Relaxed surfaces of MgB12 (Fm-3m)

Miller indices refer to the conventional cell with roughly a = 7.4 Å. A slab's termination, or an adsorbate's site, needn't be the most stable one. Unless it was free, the lattice is the bulk crystal's, which may come from another functional.

A (110) slab (72 B and 6 Mg atoms), relaxed in r2SCAN with the first 32 atoms held:
78
Lattice="5.2474 0 0 0 14.8419 0 0 0 22.1911" pbc="T T F"
B 0.854 0 9.784
B 4.394 0 9.784
Mg 2.624 3.71 9.784
B 0.854 7.421 9.784
B 4.394 7.421 9.784
Mg 2.624 11.131 9.784
B 0 3.71 10.637
B 0 11.131 10.637
B 1.739 1.252 10.669
B 3.509 1.252 10.669
B 1.739 6.169 10.669
B 3.509 6.169 10.669
B 1.739 8.673 10.669
B 3.509 8.673 10.669
B 1.739 13.59 10.669
B 3.509 13.59 10.669
B 0.885 2.459 11.522
B 4.362 2.459 11.522
B 0.885 4.962 11.522
B 4.362 4.962 11.522
B 0.885 9.88 11.522
B 4.362 9.88 11.522
B 0.885 12.383 11.522
B 4.362 12.383 11.522
B 2.624 0 11.554
B 2.624 7.421 11.554
Mg 0 0 12.407
B 1.77 3.71 12.407
B 3.477 3.71 12.407
Mg 0 7.421 12.407
B 1.77 11.131 12.407
B 3.477 11.131 12.407
B 5.147 3.712 7.206
B 5.137 11.129 7.209
Mg 0.075 7.432 7.286
B 4.442 2.433 8.03
B 4.458 5.016 8.018
B 2.214 7.42 7.99
B 4.453 9.822 8.019
B 4.438 12.414 8.026
B 0.95 2.865 8.224
B 0.959 4.58 8.249
B 0.936 11.976 8.237
B 0.944 10.261 8.265
B 2.241 0.001 8.379
B 3.567 1.114 8.712
B 3.532 6.376 8.656
B 3.527 8.467 8.664
B 3.562 13.727 8.713
B 1.716 1.473 8.926
B 1.766 5.998 8.93
B 1.76 8.838 8.932
B 1.708 13.374 8.922
B 4.913 3.736 9.059
B 4.892 11.107 9.061
B 2.979 7.446 13.131
B 2.958 14.817 13.132
B 0.908 2.237 13.265
B 0.915 5.178 13.269
B 0.864 9.715 13.259
B 0.858 12.555 13.262
B 4.304 2.596 13.479
B 4.309 4.825 13.478
B 4.344 10.085 13.527
B 4.339 12.176 13.535
B 0.382 3.71 13.812
B 1.679 8.292 13.926
B 1.665 13.973 13.943
B 1.674 0.846 13.967
B 1.687 6.577 13.954
B 3.429 1.278 14.161
B 3.434 6.139 14.165
B 3.418 8.73 14.172
B 0.41 11.132 14.201
B 3.413 13.536 14.173
Mg 2.548 11.12 14.905
B 2.724 -0.001 14.985
B 2.734 7.424 14.982

A (110) slab with O added as an adsorbate (72 B, 6 Mg and 1 O atoms), relaxed in r2SCAN with the first 49 atoms held:
79
Lattice="5.2474 0 0 0 14.8419 0 0 0 22.1911" pbc="T T F"
B 5.147 3.712 5.956
Mg 0.075 7.432 6.036
B 5.137 11.129 5.959
B 2.214 7.42 6.74
B 4.442 2.433 6.78
B 4.458 5.016 6.768
B 4.453 9.822 6.769
B 4.438 12.414 6.776
B 0.95 2.865 6.974
B 0.959 4.58 6.999
B 0.944 10.261 7.015
B 0.936 11.976 6.987
B 2.241 0.001 7.129
B 3.532 6.376 7.406
B 3.527 8.467 7.414
B 3.567 1.114 7.462
B 3.562 13.727 7.463
B 1.716 1.473 7.676
B 1.766 5.998 7.68
B 1.76 8.838 7.682
B 1.708 13.374 7.672
B 4.913 3.736 7.809
B 4.892 11.107 7.811
B 0.854 0 8.534
B 4.394 0 8.534
Mg 2.624 3.71 8.534
B 0.854 7.421 8.534
B 4.394 7.421 8.534
Mg 2.624 11.131 8.534
B 1.739 1.252 9.419
B 3.509 1.252 9.419
B 0 3.71 9.387
B 1.739 6.169 9.419
B 3.509 6.169 9.419
B 1.739 8.673 9.419
B 3.509 8.673 9.419
B 0 11.131 9.387
B 1.739 13.59 9.419
B 3.509 13.59 9.419
B 2.624 0 10.304
B 0.885 2.459 10.272
B 4.362 2.459 10.272
B 0.885 4.962 10.272
B 4.362 4.962 10.272
B 2.624 7.421 10.304
B 0.885 9.88 10.272
B 4.362 9.88 10.272
B 0.885 12.383 10.272
B 4.362 12.383 10.272
Mg 0.124 7.445 11.066
Mg 0.101 14.818 11.073
B 1.872 11.133 11.181
B 1.831 3.709 11.257
B 3.6 11.133 11.347
B 3.551 3.709 11.384
B 2.372 7.464 11.893
B 2.366 14.797 11.892
B 4.4 2.215 12.041
B 4.412 5.208 12.036
B 4.495 9.667 11.972
B 4.486 12.595 11.978
B 0.97 2.515 12.217
B 0.975 4.903 12.217
B 0.98 10.048 12.227
B 0.978 12.216 12.229
B 4.932 3.709 12.542
B 3.645 0.827 12.725
B 3.653 6.594 12.717
B 3.681 8.291 12.68
B 3.675 13.973 12.691
B 1.869 1.239 12.919
B 1.883 6.176 12.92
B 1.939 8.754 12.932
B 1.93 13.509 12.934
B 4.833 11.131 12.969
B 2.605 7.444 13.738
B 2.595 14.82 13.739
Mg 2.572 11.122 13.771
O 4.408 11.128 14.258

A (110) slab with S added as an adsorbate (72 B, 6 Mg and 1 S atoms), relaxed in r2SCAN with the first 49 atoms held:
79
Lattice="5.2474 0 0 0 14.8419 0 0 0 22.1911" pbc="T T F"
B 5.147 3.712 5.956
Mg 0.075 7.432 6.036
B 5.137 11.129 5.959
B 2.214 7.42 6.74
B 4.442 2.433 6.78
B 4.458 5.016 6.768
B 4.453 9.822 6.769
B 4.438 12.414 6.776
B 0.95 2.865 6.974
B 0.959 4.58 6.999
B 0.944 10.261 7.015
B 0.936 11.976 6.987
B 2.241 0.001 7.129
B 3.532 6.376 7.406
B 3.527 8.467 7.414
B 3.567 1.114 7.462
B 3.562 13.727 7.463
B 1.716 1.473 7.676
B 1.766 5.998 7.68
B 1.76 8.838 7.682
B 1.708 13.374 7.672
B 4.913 3.736 7.809
B 4.892 11.107 7.811
B 0.854 0 8.534
B 4.394 0 8.534
Mg 2.624 3.71 8.534
B 0.854 7.421 8.534
B 4.394 7.421 8.534
Mg 2.624 11.131 8.534
B 1.739 1.252 9.419
B 3.509 1.252 9.419
B 0 3.71 9.387
B 1.739 6.169 9.419
B 3.509 6.169 9.419
B 1.739 8.673 9.419
B 3.509 8.673 9.419
B 0 11.131 9.387
B 1.739 13.59 9.419
B 3.509 13.59 9.419
B 2.624 0 10.304
B 0.885 2.459 10.272
B 4.362 2.459 10.272
B 0.885 4.962 10.272
B 4.362 4.962 10.272
B 2.624 7.421 10.304
B 0.885 9.88 10.272
B 4.362 9.88 10.272
B 0.885 12.383 10.272
B 4.362 12.383 10.272
Mg 5.183 7.441 11.044
B 3.381 11.133 11.148
Mg 5.162 14.821 11.072
B 3.426 3.71 11.25
B 1.697 3.708 11.41
B 1.656 11.133 11.364
B 2.927 7.476 11.887
B 2.898 14.786 11.89
B 0.831 2.21 12.026
B 0.839 5.205 12.028
B 0.768 9.681 11.982
B 0.762 12.586 11.986
B 4.27 2.513 12.231
B 4.277 4.907 12.229
B 4.263 10.084 12.223
B 4.258 12.18 12.229
B 0.295 3.709 12.547
B 1.604 0.822 12.709
B 1.62 6.599 12.693
B 1.584 8.292 12.658
B 1.568 13.971 12.678
B 3.372 1.229 12.923
B 3.378 6.186 12.925
B 3.317 8.78 12.938
B 0.397 11.131 12.907
B 3.311 13.488 12.939
B 2.656 7.461 13.726
B 2.643 14.803 13.734
Mg 3.113 11.118 14.188
S 0.683 11.13 14.752

A (110) slab (72 B and 6 Mg atoms), relaxed in r2SCAN with the first 49 atoms held:
78
Lattice="5.2474 0 0 0 14.8419 0 0 0 22.1911" pbc="T T F"
B 5.147 3.712 5.956
Mg 0.075 7.432 6.036
B 5.137 11.129 5.959
B 2.214 7.42 6.74
B 4.442 2.433 6.78
B 4.458 5.016 6.768
B 4.453 9.822 6.769
B 4.438 12.414 6.776
B 0.95 2.865 6.974
B 0.959 4.58 6.999
B 0.944 10.261 7.015
B 0.936 11.976 6.987
B 2.241 0.001 7.129
B 3.532 6.376 7.406
B 3.527 8.467 7.414
B 3.567 1.114 7.462
B 3.562 13.727 7.463
B 1.716 1.473 7.676
B 1.766 5.998 7.68
B 1.76 8.838 7.682
B 1.708 13.374 7.672
B 4.913 3.736 7.809
B 4.892 11.107 7.811
B 0.854 0 8.534
B 4.394 0 8.534
Mg 2.624 3.71 8.534
B 0.854 7.421 8.534
B 4.394 7.421 8.534
Mg 2.624 11.131 8.534
B 1.739 1.252 9.419
B 3.509 1.252 9.419
B 0 3.71 9.387
B 1.739 6.169 9.419
B 3.509 6.169 9.419
B 1.739 8.673 9.419
B 3.509 8.673 9.419
B 0 11.131 9.387
B 1.739 13.59 9.419
B 3.509 13.59 9.419
B 2.624 0 10.304
B 0.885 2.459 10.272
B 4.362 2.459 10.272
B 0.885 4.962 10.272
B 4.362 4.962 10.272
B 2.624 7.421 10.304
B 0.885 9.88 10.272
B 4.362 9.88 10.272
B 0.885 12.383 10.272
B 4.362 12.383 10.272
Mg 5.187 7.442 11.04
Mg 5.167 14.819 11.068
B 3.422 3.71 11.236
B 3.394 11.133 11.179
B 1.647 11.133 11.337
B 1.697 3.708 11.403
B 2.932 7.462 11.888
B 2.903 14.8 11.892
B 0.828 2.212 12.022
B 0.837 5.204 12.024
B 0.769 9.682 11.996
B 0.764 12.586 11.998
B 4.267 2.534 12.238
B 4.274 4.887 12.235
B 4.278 10.094 12.286
B 4.274 12.169 12.294
B 0.307 3.71 12.552
B 1.606 0.831 12.707
B 1.622 6.591 12.692
B 1.598 8.288 12.658
B 1.582 13.975 12.677
B 3.367 1.251 12.925
B 3.375 6.165 12.928
B 3.339 8.752 12.941
B 0.399 11.132 12.916
B 3.332 13.515 12.942
B 2.654 7.443 13.73
Mg 2.517 11.118 13.712
B 2.642 14.821 13.737

A (110) slab with S added as an adsorbate (72 B, 6 Mg and 1 S atoms), relaxed in r2SCAN with the first 49 atoms held:
79
Lattice="5.2474 0 0 0 14.8419 0 0 0 22.1911" pbc="T T F"
B 5.147 3.712 5.956
Mg 0.075 7.432 6.036
B 5.137 11.129 5.959
B 2.214 7.42 6.74
B 4.442 2.433 6.78
B 4.458 5.016 6.768
B 4.453 9.822 6.769
B 4.438 12.414 6.776
B 0.95 2.865 6.974
B 0.959 4.58 6.999
B 0.944 10.261 7.015
B 0.936 11.976 6.987
B 2.241 0.001 7.129
B 3.532 6.376 7.406
B 3.527 8.467 7.414
B 3.567 1.114 7.462
B 3.562 13.727 7.463
B 1.716 1.473 7.676
B 1.766 5.998 7.68
B 1.76 8.838 7.682
B 1.708 13.374 7.672
B 4.913 3.736 7.809
B 4.892 11.107 7.811
B 0.854 0 8.534
B 4.394 0 8.534
Mg 2.624 3.71 8.534
B 0.854 7.421 8.534
B 4.394 7.421 8.534
Mg 2.624 11.131 8.534
B 1.739 1.252 9.419
B 3.509 1.252 9.419
B 0 3.71 9.387
B 1.739 6.169 9.419
B 3.509 6.169 9.419
B 1.739 8.673 9.419
B 3.509 8.673 9.419
B 0 11.131 9.387
B 1.739 13.59 9.419
B 3.509 13.59 9.419
B 2.624 0 10.304
B 0.885 2.459 10.272
B 4.362 2.459 10.272
B 0.885 4.962 10.272
B 4.362 4.962 10.272
B 2.624 7.421 10.304
B 0.885 9.88 10.272
B 4.362 9.88 10.272
B 0.885 12.383 10.272
B 4.362 12.383 10.272
Mg 0.13 7.442 11.077
Mg 0.105 14.823 11.084
B 1.884 11.134 11.165
B 1.828 3.708 11.261
B 3.55 3.709 11.386
B 3.604 11.133 11.363
B 2.371 7.472 11.891
B 2.366 14.789 11.891
B 4.395 2.215 12.042
B 4.408 5.207 12.037
B 4.49 9.668 11.977
B 4.482 12.596 11.984
B 0.97 2.508 12.214
B 0.975 4.909 12.215
B 0.992 10.062 12.208
B 0.989 12.204 12.211
B 4.936 3.709 12.542
B 3.64 0.825 12.727
B 3.648 6.596 12.717
B 3.688 8.288 12.679
B 3.682 13.976 12.692
B 1.867 1.229 12.916
B 1.882 6.185 12.916
B 1.945 8.773 12.93
B 4.855 11.132 12.89
B 1.935 13.493 12.933
B 2.599 7.457 13.733
B 2.59 14.807 13.737
Mg 2.183 11.122 14.151
S 4.598 11.128 14.741

A (110) slab (72 B and 6 Mg atoms), relaxed in r2SCAN with the first 49 atoms held:
78
Lattice="5.2474 0 0 0 14.8419 0 0 0 22.1911" pbc="T T F"
B 5.147 3.712 5.956
Mg 0.075 7.432 6.036
B 5.137 11.129 5.959
B 2.214 7.42 6.74
B 4.442 2.433 6.78
B 4.458 5.016 6.768
B 4.453 9.822 6.769
B 4.438 12.414 6.776
B 0.95 2.865 6.974
B 0.959 4.58 6.999
B 0.944 10.261 7.015
B 0.936 11.976 6.987
B 2.241 0.001 7.129
B 3.532 6.376 7.406
B 3.527 8.467 7.414
B 3.567 1.114 7.462
B 3.562 13.727 7.463
B 1.716 1.473 7.676
B 1.766 5.998 7.68
B 1.76 8.838 7.682
B 1.708 13.374 7.672
B 4.913 3.736 7.809
B 4.892 11.107 7.811
B 0.854 0 8.534
B 4.394 0 8.534
Mg 2.624 3.71 8.534
B 0.854 7.421 8.534
B 4.394 7.421 8.534
Mg 2.624 11.131 8.534
B 1.739 1.252 9.419
B 3.509 1.252 9.419
B 0 3.71 9.387
B 1.739 6.169 9.419
B 3.509 6.169 9.419
B 1.739 8.673 9.419
B 3.509 8.673 9.419
B 0 11.131 9.387
B 1.739 13.59 9.419
B 3.509 13.59 9.419
B 2.624 0 10.304
B 0.885 2.459 10.272
B 4.362 2.459 10.272
B 0.885 4.962 10.272
B 4.362 4.962 10.272
B 2.624 7.421 10.304
B 0.885 9.88 10.272
B 4.362 9.88 10.272
B 0.885 12.383 10.272
B 4.362 12.383 10.272
Mg 0.127 7.442 11.067
Mg 0.105 14.823 11.075
B 1.874 11.134 11.188
B 1.831 3.709 11.256
B 3.618 11.133 11.342
B 3.551 3.71 11.381
B 2.369 7.466 11.895
B 2.364 14.795 11.894
B 4.4 2.216 12.038
B 4.412 5.207 12.034
B 4.501 9.67 11.983
B 4.493 12.594 11.991
B 0.971 2.518 12.216
B 0.975 4.9 12.217
B 0.984 10.093 12.288
B 0.982 12.17 12.293
B 4.93 3.709 12.545
B 3.641 0.831 12.723
B 3.648 6.591 12.715
B 3.681 8.286 12.677
B 3.677 13.979 12.689
B 1.874 1.243 12.915
B 1.887 6.172 12.917
B 1.933 8.756 12.942
B 4.85 11.132 12.899
B 1.925 13.507 12.944
B 2.607 7.445 13.739
Mg 2.739 11.12 13.722
B 2.597 14.817 13.74

A (110) slab (72 B and 6 Mg atoms), relaxed in HSE06+D4 with the first 49 atoms held:
78
Lattice="5.2474 0 0 0 14.8419 0 0 0 22.1911" pbc="T T F"
B 5.147 3.712 5.956
Mg 0.075 7.432 6.036
B 5.137 11.129 5.959
B 2.214 7.42 6.74
B 4.442 2.433 6.78
B 4.458 5.016 6.768
B 4.453 9.822 6.769
B 4.438 12.414 6.776
B 0.95 2.865 6.974
B 0.959 4.58 6.999
B 0.944 10.261 7.015
B 0.936 11.976 6.987
B 2.241 0.001 7.129
B 3.532 6.376 7.406
B 3.527 8.467 7.414
B 3.567 1.114 7.462
B 3.562 13.727 7.463
B 1.716 1.473 7.676
B 1.766 5.998 7.68
B 1.76 8.838 7.682
B 1.708 13.374 7.672
B 4.913 3.736 7.809
B 4.892 11.107 7.811
B 0.854 0 8.534
B 4.394 0 8.534
Mg 2.624 3.71 8.534
B 0.854 7.421 8.534
B 4.394 7.421 8.534
Mg 2.624 11.131 8.534
B 1.739 1.252 9.419
B 3.509 1.252 9.419
B 0 3.71 9.387
B 1.739 6.169 9.419
B 3.509 6.169 9.419
B 1.739 8.673 9.419
B 3.509 8.673 9.419
B 0 11.131 9.387
B 1.739 13.59 9.419
B 3.509 13.59 9.419
B 2.624 0 10.304
B 0.885 2.459 10.272
B 4.362 2.459 10.272
B 0.885 4.962 10.272
B 4.362 4.962 10.272
B 2.624 7.421 10.304
B 0.885 9.88 10.272
B 4.362 9.88 10.272
B 0.885 12.383 10.272
B 4.362 12.383 10.272
Mg 0.129 7.456 11.047
Mg 0.106 14.81 11.061
B 1.83 3.708 11.239
B 1.875 11.134 11.166
B 3.621 11.133 11.333
B 3.548 3.709 11.369
B 2.367 7.467 11.877
B 2.361 14.793 11.876
B 4.4 2.214 12.019
B 4.414 5.209 12.015
B 4.502 9.672 11.961
B 4.493 12.593 11.969
B 0.97 2.516 12.193
B 0.976 4.902 12.194
B 0.983 10.102 12.266
B 0.981 12.162 12.27
B 4.933 3.709 12.515
B 3.637 0.827 12.696
B 3.646 6.595 12.688
B 3.681 8.286 12.65
B 3.675 13.979 12.662
B 1.866 1.229 12.896
B 1.881 6.186 12.898
B 1.93 8.749 12.912
B 4.845 11.132 12.884
B 1.92 13.514 12.915
B 2.615 7.449 13.715
Mg 2.753 11.119 13.715
B 2.604 14.814 13.718

A (110) slab with O added as an adsorbate (72 B, 6 Mg and 1 O atoms), relaxed in HSE06+D4 with the first 49 atoms held:
79
Lattice="5.2474 0 0 0 14.8419 0 0 0 22.1911" pbc="T T F"
B 5.147 3.712 5.956
Mg 0.075 7.432 6.036
B 5.137 11.129 5.959
B 2.214 7.42 6.74
B 4.442 2.433 6.78
B 4.458 5.016 6.768
B 4.453 9.822 6.769
B 4.438 12.414 6.776
B 0.95 2.865 6.974
B 0.959 4.58 6.999
B 0.944 10.261 7.015
B 0.936 11.976 6.987
B 2.241 0.001 7.129
B 3.532 6.376 7.406
B 3.527 8.467 7.414
B 3.567 1.114 7.462
B 3.562 13.727 7.463
B 1.716 1.473 7.676
B 1.766 5.998 7.68
B 1.76 8.838 7.682
B 1.708 13.374 7.672
B 4.913 3.736 7.809
B 4.892 11.107 7.811
B 0.854 0 8.534
B 4.394 0 8.534
Mg 2.624 3.71 8.534
B 0.854 7.421 8.534
B 4.394 7.421 8.534
Mg 2.624 11.131 8.534
B 1.739 1.252 9.419
B 3.509 1.252 9.419
B 0 3.71 9.387
B 1.739 6.169 9.419
B 3.509 6.169 9.419
B 1.739 8.673 9.419
B 3.509 8.673 9.419
B 0 11.131 9.387
B 1.739 13.59 9.419
B 3.509 13.59 9.419
B 2.624 0 10.304
B 0.885 2.459 10.272
B 4.362 2.459 10.272
B 0.885 4.962 10.272
B 4.362 4.962 10.272
B 2.624 7.421 10.304
B 0.885 9.88 10.272
B 4.362 9.88 10.272
B 0.885 12.383 10.272
B 4.362 12.383 10.272
Mg 0.127 7.451 11.044
Mg 0.103 14.812 11.058
B 1.831 3.708 11.238
B 1.872 11.134 11.158
B 3.604 11.133 11.337
B 3.549 3.709 11.371
B 2.37 7.465 11.876
B 2.363 14.796 11.875
B 4.402 2.213 12.019
B 4.415 5.209 12.015
B 4.497 9.668 11.955
B 4.487 12.595 11.961
B 0.973 2.519 12.196
B 0.978 4.898 12.197
B 0.98 10.058 12.206
B 0.977 12.208 12.208
B 4.933 3.709 12.517
B 3.644 0.822 12.7
B 3.653 6.599 12.692
B 3.68 8.289 12.654
B 3.673 13.974 12.665
B 1.866 1.229 12.899
B 1.881 6.186 12.9
B 1.935 8.747 12.907
B 4.831 11.132 12.946
B 1.924 13.517 12.908
B 2.613 7.448 13.715
Mg 2.578 11.123 13.731
B 2.601 14.816 13.717
O 4.403 11.13 14.231

A (110) slab with S added as an adsorbate (72 B, 6 Mg and 1 S atoms), relaxed in HSE06+D4 with the first 49 atoms held:
79
Lattice="5.2474 0 0 0 14.8419 0 0 0 22.1911" pbc="T T F"
B 5.147 3.712 5.956
Mg 0.075 7.432 6.036
B 5.137 11.129 5.959
B 2.214 7.42 6.74
B 4.442 2.433 6.78
B 4.458 5.016 6.768
B 4.453 9.822 6.769
B 4.438 12.414 6.776
B 0.95 2.865 6.974
B 0.959 4.58 6.999
B 0.944 10.261 7.015
B 0.936 11.976 6.987
B 2.241 0.001 7.129
B 3.532 6.376 7.406
B 3.527 8.467 7.414
B 3.567 1.114 7.462
B 3.562 13.727 7.463
B 1.716 1.473 7.676
B 1.766 5.998 7.68
B 1.76 8.838 7.682
B 1.708 13.374 7.672
B 4.913 3.736 7.809
B 4.892 11.107 7.811
B 0.854 0 8.534
B 4.394 0 8.534
Mg 2.624 3.71 8.534
B 0.854 7.421 8.534
B 4.394 7.421 8.534
Mg 2.624 11.131 8.534
B 1.739 1.252 9.419
B 3.509 1.252 9.419
B 0 3.71 9.387
B 1.739 6.169 9.419
B 3.509 6.169 9.419
B 1.739 8.673 9.419
B 3.509 8.673 9.419
B 0 11.131 9.387
B 1.739 13.59 9.419
B 3.509 13.59 9.419
B 2.624 0 10.304
B 0.885 2.459 10.272
B 4.362 2.459 10.272
B 0.885 4.962 10.272
B 4.362 4.962 10.272
B 2.624 7.421 10.304
B 0.885 9.88 10.272
B 4.362 9.88 10.272
B 0.885 12.383 10.272
B 4.362 12.383 10.272
Mg 0.129 7.446 11.05
B 1.884 11.134 11.143
Mg 0.106 14.819 11.065
B 1.829 3.708 11.243
B 3.548 3.709 11.371
B 3.605 11.133 11.352
B 2.369 7.474 11.876
B 2.363 14.787 11.875
B 4.397 2.213 12.022
B 4.411 5.21 12.017
B 4.491 9.669 11.96
B 4.482 12.595 11.967
B 0.97 2.511 12.194
B 0.975 4.905 12.195
B 0.99 10.07 12.187
B 0.987 12.195 12.19
B 4.935 3.709 12.516
B 3.638 0.82 12.702
B 3.648 6.602 12.694
B 3.688 8.288 12.657
B 3.68 13.976 12.668
B 1.863 1.22 12.895
B 1.878 6.194 12.896
B 1.941 8.766 12.909
B 4.853 11.132 12.864
B 1.93 13.499 12.911
B 2.607 7.46 13.713
B 2.596 14.803 13.716
Mg 2.203 11.118 14.092
S 4.589 11.13 14.704

A (110) slab (96 B and 8 Mg atoms), relaxed in r2SCAN+rVV10 with the first 46 atoms held:
104
Lattice="5.244 0 0 0 14.8324 0 0 0 24.8081" pbc="T T F"
B 0 3.708 10.635
B 0 11.124 10.635
B 1.737 1.251 10.667
B 3.507 1.251 10.667
B 1.737 6.165 10.667
B 3.507 6.165 10.667
B 1.737 8.667 10.667
B 3.507 8.667 10.667
B 1.737 13.581 10.667
B 3.507 13.581 10.667
B 0.885 2.457 11.519
B 4.359 2.457 11.519
B 0.885 4.959 11.519
B 4.359 4.959 11.519
B 0.885 9.873 11.519
B 4.359 9.873 11.519
B 0.885 12.375 11.519
B 4.359 12.375 11.519
B 2.622 0 11.551
B 2.622 7.416 11.551
Mg 0 0 12.404
B 1.769 3.708 12.404
B 3.475 3.708 12.404
Mg 0 7.416 12.404
B 1.769 11.124 12.404
B 3.475 11.124 12.404
B 2.622 0 13.257
B 0.885 2.457 13.289
B 4.359 2.457 13.289
B 0.885 4.959 13.289
B 4.359 4.959 13.289
B 2.622 7.416 13.257
B 0.885 9.873 13.289
B 4.359 9.873 13.289
B 0.885 12.375 13.289
B 4.359 12.375 13.289
B 1.737 1.251 14.141
B 3.507 1.251 14.141
B 1.737 6.165 14.141
B 3.507 6.165 14.141
B 1.737 8.667 14.141
B 3.507 8.667 14.141
B 1.737 13.581 14.141
B 3.507 13.581 14.141
B 0 3.708 14.173
B 0 11.124 14.173
B 5.233 3.735 7.197
Mg 0.103 7.416 7.207
B 5.233 11.097 7.197
B 4.487 2.48 8.014
B 4.543 5.035 7.995
B 2.223 7.416 8.042
B 4.543 9.797 7.995
B 4.487 12.352 8.014
B 1.017 2.88 8.227
B 1.017 11.953 8.227
B 1.053 4.574 8.266
B 1.053 10.259 8.266
B 2.317 0 8.389
B 3.587 1.21 8.715
B 3.603 6.366 8.658
B 3.603 8.467 8.658
B 3.587 13.622 8.715
B 1.784 1.494 8.896
B 1.784 13.338 8.896
B 4.975 3.757 9.046
B 1.873 5.956 8.953
B 1.873 8.876 8.953
B 4.975 11.075 9.046
B 0.925 0 9.518
B 0.995 7.416 9.569
B 4.446 0 9.653
B 4.496 7.416 9.734
Mg 2.717 3.727 9.903
Mg 2.717 11.105 9.903
Mg 2.527 3.689 14.905
Mg 2.527 11.143 14.905
B 0.748 0 15.074
B 4.249 0 15.239
B 0.798 7.416 15.155
B 4.319 7.416 15.29
B 0.269 3.659 15.762
B 0.269 11.173 15.762
B 3.371 1.46 15.855
B 3.46 5.922 15.912
B 3.46 8.911 15.912
B 3.371 13.372 15.855
B 1.657 6.206 16.093
B 1.657 8.626 16.093
B 1.641 1.05 16.15
B 1.641 13.782 16.15
B 2.927 7.416 16.419
B 4.191 2.843 16.542
B 4.191 11.99 16.542
B 4.227 4.537 16.581
B 4.227 10.296 16.581
B 3.021 0 16.766
B 0.701 2.381 16.813
B 0.757 4.936 16.794
B 0.757 9.896 16.794
B 0.701 12.452 16.813
Mg 5.141 0 17.601
B 0.011 3.681 17.611
B 0.011 11.152 17.611

A (210) slab (84 B and 7 Mg atoms), relaxed in r2SCAN+rVV10 with the first 34 atoms held:
91
Lattice="7.4162 0 0 -3.7081 8.2915 0 0 0 25.9282" pbc="T T F"
Mg 0 0 11.016
B 0 2.757 10.996
B 3.708 5.534 11.036
B 2.457 1.119 11.575
B 4.959 1.119 11.575
B -1.251 3.876 11.555
B 1.251 3.876 11.555
B 0 6.613 11.575
B 1.251 2.198 12.115
B 6.165 2.198 12.115
B 0 4.995 12.115
B -1.251 7.732 12.135
B 1.251 7.732 12.135
B 3.708 0.56 12.694
Mg 3.708 3.317 12.674
B 3.708 6.074 12.654
B 0 1.638 13.234
B -1.251 4.436 13.234
B 1.251 4.436 13.234
B -2.457 7.193 13.214
B 2.457 7.193 13.214
B 0 0.02 13.773
B 1.251 2.757 13.793
B 6.165 2.757 13.793
B -2.457 5.514 13.773
B 2.457 5.514 13.773
B 3.708 1.099 14.312
Mg 0 6.633 14.333
B 0 3.876 14.353
B 2.457 2.218 14.872
B 4.959 2.218 14.872
B 3.708 4.955 14.892
B -2.457 7.752 14.892
B 2.457 7.752 14.892
Mg 3.708 1.592 7.872
B 3.708 5.078 7.961
B -0.741 6.253 7.994
B 0.741 6.254 7.995
B 0 0.092 8.293
B 1.527 2.625 8.438
B 5.889 2.625 8.438
B -2.212 5.654 8.498
B 2.211 5.655 8.497
B 3.708 6.683 8.516
B 1.394 1.033 8.595
B 6.022 1.033 8.595
B 2.656 3.886 8.708
B 4.76 3.886 8.708
B 0 2.263 9.274
Mg 0 4.58 9.409
B 0 7.345 9.488
B 2.732 0.61 9.754
B 4.684 0.61 9.754
B -2.69 6.37 10.02
B 2.69 6.37 10.02
B 3.708 3.507 10.108
B 2.345 4.615 10.359
B 5.071 4.615 10.358
B -1.393 7.343 10.542
B 1.393 7.344 10.542
B 3.708 1.824 10.597
B 2.413 0.56 15.387
B 5.003 0.56 15.387
B 3.708 3.365 15.385
B -2.339 6.069 15.357
B 2.339 6.069 15.357
Mg 0 1.461 15.83
B 3.708 6.972 16.004
B 0 4.086 16.071
B -1.042 5.572 16.354
B 1.043 5.572 16.354
B 3.708 0.141 16.599
B 2.738 2.976 16.779
B 4.678 2.977 16.779
B 2.28 1.092 17.021
B 5.137 1.092 17.021
B 0 6.811 17.031
B -1.384 4.132 17.27
B 1.384 4.132 17.27
B 3.708 1.719 17.475
B 0 3.08 17.592
Mg 3.708 5.155 17.557
B 3.708 7.369 17.692
B -1 5.942 18.146
B 1 5.942 18.146
B 1.238 0.444 18.208
B 6.178 0.444 18.208
B 0 1.527 18.306
B 0 4.511 18.387
B -2.196 7.122 18.424
B 2.196 7.123 18.424

A (311) slab (60 B and 5 Mg atoms), relaxed in r2SCAN+rVV10 with the first 25 atoms held:
65
Lattice="5.244 0 0 -2.622 8.6962 0 0 0 25.5003" pbc="T T F"
B 2.622 0.771 10.878
B 1.737 3.705 10.878
B 3.507 3.705 10.878
B -0.885 6.591 10.905
B 0.885 6.591 10.905
B 0.853 2.372 11.632
B 4.391 2.372 11.632
B 1.737 1.038 12.387
B 3.507 1.038 12.387
B 2.622 3.972 12.387
B -1.737 6.848 12.359
B 1.737 6.848 12.359
Mg 0 4.743 12.75
B 1.737 2.638 13.141
B 3.507 2.638 13.141
B 2.622 5.515 13.114
B -1.737 8.449 13.114
B 1.737 8.449 13.114
B -0.853 7.115 13.868
B 0.853 7.115 13.868
B 0 0.019 14.623
B 0.885 2.896 14.595
B 4.359 2.896 14.595
B -1.737 5.781 14.623
B 1.737 5.781 14.623
B 0.233 1.489 7.914
B 1.061 0.106 8.015
B 0.579 6.285 8.045
B -0.891 5.668 8.077
B 1.937 1.805 8.194
Mg 2.958 3.94 8.168
B 4.645 0.182 8.256
B 0.834 3.015 8.401
B -0.694 7.424 8.433
B 3.825 1.662 8.532
B 0.491 4.686 8.743
B 1.036 7.656 8.839
B 1.732 6.07 9.354
B -1.821 6.211 9.412
B -0.855 4.93 10.05
B 3.55 2.092 10.144
B 1.805 2.219 10.084
B -0.07 7.913 10.163
B 0.849 4.996 10.383
Mg -2.581 8.669 10.647
Mg 2.581 0.817 14.854
B -0.849 4.491 15.117
B 0.07 1.574 15.338
B -1.805 7.267 15.416
B 1.694 7.395 15.356
B 0.855 4.557 15.451
B 1.821 3.275 16.089
B 3.512 3.417 16.146
B 4.208 1.831 16.662
B -0.491 4.801 16.758
B 1.419 7.825 16.968
B 0.694 2.063 17.067
B -0.834 6.472 17.1
B 3.221 0.608 17.244
Mg 2.286 5.547 17.333
B -1.937 7.682 17.306
B 0.891 3.819 17.423
B 1.561 0.685 17.486
B -0.579 3.202 17.455
B -0.233 7.998 17.586
